Orthorhombic Sr2FeCoN4 from first principles

Sr2FeCoN4 was derived from SrFeN2 (Cmce; itself a constructed crystal) by replacing 50% of the Fe by Co in an ordered pattern.

How was it computed?
r2SCAN: meta-GGA DFT (VASP), gave the structure
PBEsol: plane-wave DFT (VASP), relaxed for itself
PET-OMat-S: machine-learned potential, relaxed for itself
optPBE-vdW: plane-wave DFT (VASP), relaxed for itself

Computing times, on virtual CPUs of a shared Intel Xeon server
Method | k-points | One run
r2SCAN (VASP) | 7×7×5 | not given
r2SCAN (GPAW) | 7×7×5 | 14 min on 8 CPUs
PBEsol (VASP) | 7×7×5 | not given
optPBE-vdW (VASP) | 7×7×5 | not given
HSE06 (VASP) | 4×4×3 | not given
PET-OMat-S | n/a | under 1 s on 1 CPU
PBEsol+DMFT (w2dynamics) | 8×8×4 | not given
One run is the wall time to compute the 16-atom cell from scratch, at fixed geometry with those k-points, plus any analysis of its bands, orbitals and charges, which differs between methods. DMFT's k-points and times are for primitive cells, which can have fewer atoms, and one run covers its bands and all the iterations of its loop.

The properties listed below are for a state with no moment on Co or Fe. optPBE-vdW is a nonlocal van der Waals functional whose exchange was fitted to molecular dimers. The density of states is a broadened average over interpolated bands, and can be 20% or more from the value at the Fermi level itself.

What does the calculation predict?
Method | Formation energy (eV/atom) | Volume per atom (Å³) | Bulk modulus (GPa) | Density of states within 0.4 eV of E_F (states/eV per atom)
r2SCAN | −0.468 | 13.93 | n/a | 0.57
PBEsol | −0.531 | 13.56 | n/a | 0.59
PET-OMat-S | −0.469 | 14.17 | 91 | n/a
optPBE-vdW | −0.535 | 14.19 | n/a | 0.63

It has no band gap in r2SCAN, and the states at the Fermi level are mainly Co d and Fe d. In GPAW, r2SCAN gives a formation energy of −0.401 eV/atom. Dynamical mean-field theory (PBEsol+DMFT in w2dynamics; U = 8.1 eV and J = 0.88 eV on Co d; U = 7.2 eV and J = 0.82 eV on Fe d; a static U of 6 eV on N p) describes the paramagnet at 600 K. Such results depend on U and J, and some true Mott insulators stay metals. The paramagnet is a Fermi liquid. It has a mass enhancement of 1.3 and no large unscreened d moment.

What is known of its stability?
At 0 K, PET-OMat-S finds no imaginary vibration in a supercell of 64 atoms. Its r2SCAN energy of mixing from SrFeN2 and SrCoN2 in the Cmce structure is −13 meV/atom.

Where are the atoms?
Orthorhombic, Cmc21 (No. 36), with a = 5.532 Å, b = 10.939 Å, c = 7.365 Å
N 8b (0.250, 0.3653, 0.246), 4a (0, 0.6436, 0.102), 4a (0, 0.1339, 0.404)
Co 4a (0, 0.3065, 0.367)
Fe 4a (0, 0.1874, 0.634)
Sr 4a (0, 0.5821, 0.433), 4a (0, 0.0921, 0.066)